Relaxed crystal structures

Cd3O(OH)4 (P-3m1), relaxed in r2SCAN+rVV10:
{"group": "P-3m1", "cell": {"a": 3.437, "c": 12.22}, "sites": [["Cd", "1a", 0, 0, 0], ["Cd", "2d", "1/3", "2/3", 0.3931], ["O", "1b", 0, 0, 0.5], ["O", "2d", "1/3", "2/3", 0.0928], ["O", "2d", "1/3", "2/3", 0.7007], ["H", "2d", "1/3", "2/3", 0.1716], ["H", "2d", "1/3", "2/3", 0.7797]]}

MoO3·H2O (Cm), relaxed in r2SCAN+rVV10:
{"group": "Cm", "cell": {"a": 5.383, "b": 5.315, "c": 5.862, "beta": 116.64}, "sites": [["Mo", "2a", 0.0667, 0, 0.0615], ["O", "4b", 0.2473, 0.2554, 0.006], ["O", "2a", 0.1996, 0, 0.3867], ["O", "2a", 0.8138, 0, 0.6228], ["H", "4b", 0.6971, 0.1475, 0.5557]]}

MoO3·H2O (P1), relaxed in r2SCAN+rVV10:
{"group": "P1", "cell": {"a": 3.814, "b": 3.817, "c": 5.804, "alpha": 69.74, "beta": 74.86, "gamma": 89.83}, "sites": [["Mo", "1a", 0.013, 0.0097, 0.0547], ["O", "1a", 0.4852, -0.0183, 0.0131], ["O", "1a", -0.013, 0.4955, 0], ["O", "1a", 0.8454, 0.802, 0.383], ["O", "1a", 0.1174, 0.1795, 0.6313], ["H", "1a", 0.0098, 0.4105, 0.5535], ["H", "1a", 0.0184, -0.0035, 0.5757]]}

Cd(OH)Br (P63mc), relaxed in r2SCAN+rVV10:
{"group": "P6_3mc", "cell": {"a": 3.753, "c": 10.493}, "sites": [["Cd", "2b", "1/3", "2/3", 0], ["Br", "2b", "1/3", "2/3", 0.324], ["O", "2a", 0, 0, 0.0702], ["H", "2a", 0, 0, 0.1627]]}

Cd(OH)Br (P63mc), relaxed in r2SCAN:
{"group": "P6_3mc", "cell": {"a": 3.767, "c": 10.699}, "sites": [["Cd", "2b", "1/3", "2/3", 0], ["Br", "2b", "1/3", "2/3", 0.328], ["O", "2a", 0, 0, 0.0708], ["H", "2a", 0, 0, 0.1614]]}

Cd(OH)Br (P3m1), relaxed in r2SCAN+rVV10:
{"group": "P3m1", "cell": {"a": 3.732, "c": 5.299}, "sites": [["Cd", "1b", "1/3", "2/3", 0], ["Br", "1c", "2/3", "1/3", 0.6527], ["O", "1a", 0, 0, 0.1464], ["H", "1a", 0, 0, 0.3296]]}

VO2F·H2O (Cm), relaxed in r2SCAN+rVV10:
{"group": "Cm", "cell": {"a": 10.585, "b": 3.788, "c": 3.722, "beta": 108.9}, "sites": [["V", "2a", 0.027, 0, 0.98], ["O", "2a", 0.0044, 0, 0.5261], ["F", "2a", 0.4969, 0, 1.0219], ["O", "2a", 0.1878, 0, 0.1717], ["O", "2a", 0.8108, 0, 0.863], ["H", "4b", 0.7789, 0.2016, 0.9732]]}

W(NH3)O3 (Cm), relaxed in r2SCAN:
{"group": "Cm", "cell": {"a": 11.799, "b": 3.756, "c": 3.839, "beta": 109.29}, "sites": [["W", "2a", 0.0249, 0, 0.9934], ["O", "2a", 0.0034, 0, 0.5074], ["O", "2a", 0.5004, 0, 0.0132], ["O", "2a", 0.1809, 0, 0.1839], ["N", "2a", 0.8167, 0, 0.8435], ["H", "4b", 0.7864, 0.2148, 0.9481], ["H", "2a", 0.772, 0, 0.5674]]}

W(NH3)O3 (P1), relaxed in r2SCAN+rVV10:
{"group": "P1", "cell": {"a": 3.86, "b": 3.741, "c": 6.075, "alpha": 71.76, "beta": 70.36, "gamma": 89.95}, "sites": [["W", "1a", 0.006, 0.968, 0.0506], ["O", "1a", 0.4867, 0.9827, 0.0113], ["O", "1a", 0.9836, 0.4899, -0.0014], ["O", "1a", 0.7934, 0.7961, 0.3728], ["N", "1a", 0.1706, 0.1871, 0.6261], ["H", "1a", 0.4053, 0.3761, 0.5431], ["H", "1a", 0.9713, 0.3297, 0.5734], ["H", "1a", 0.2191, 0.9794, 0.5486]]}

Pb(OH)Br (P63mc), relaxed in r2SCAN:
{"group": "P6_3mc", "cell": {"a": 4.211, "c": 10.559}, "sites": [["Pb", "2b", "1/3", "2/3", 0], ["Br", "2b", "1/3", "2/3", 0.2991], ["O", "2a", 0, 0, 0.0602], ["H", "2a", 0, 0, 0.1521]]}

Pb(OH)Cl (P63mc), relaxed in r2SCAN:
{"group": "P6_3mc", "cell": {"a": 4.182, "c": 9.94}, "sites": [["Pb", "2b", "1/3", "2/3", 0], ["Cl", "2b", "1/3", "2/3", 0.2988], ["O", "2a", 0, 0, 0.0642], ["H", "2a", 0, 0, 0.1617]]}

Pb(OH)Br (R3m), relaxed in r2SCAN:
{"group": "R3m", "cell": {"a": 4.206, "c": 15.911}, "sites": [["Pb", "3a", 0, 0, 0], ["Br", "3a", 0, 0, 0.1992], ["O", "3a", 0, 0, 0.7063], ["H", "3a", 0, 0, 0.7672]]}

Cd(OH)Br (R3m), relaxed in r2SCAN+rVV10:
{"group": "R3m", "cell": {"a": 3.749, "c": 15.798}, "sites": [["Cd", "3a", 0, 0, 0], ["Br", "3a", 0, 0, 0.2161], ["O", "3a", 0, 0, 0.7134], ["H", "3a", 0, 0, 0.7749]]}

Cd(OH)Br (P21/c), relaxed in r2SCAN+rVV10:
{"group": "P2_1/c", "cell": {"a": 6.468, "b": 7.332, "c": 6.425, "beta": 111.99}, "sites": [["Cd", "4e", 0.018, 0.1293, 0.7326], ["O", "4e", 0.1358, 0.8607, 0.6494], ["Br", "4e", 0.3044, 0.4037, 0.687], ["H", "4e", 0.2972, 0.8519, 0.7069]]}

Cd(OH)Br (C2/m), relaxed in r2SCAN+rVV10:
{"group": "C2/m", "cell": {"a": 11.95, "b": 3.79, "c": 6.375, "beta": 110.98}, "sites": [["Cd", "4i", 0.2344, 0, 0.7645], ["O", "4i", 0.3391, 0, 0.1438], ["H", "4i", 0.4254, 0, 0.1885], ["Br", "4i", 0.8965, 0, 0.6868]]}
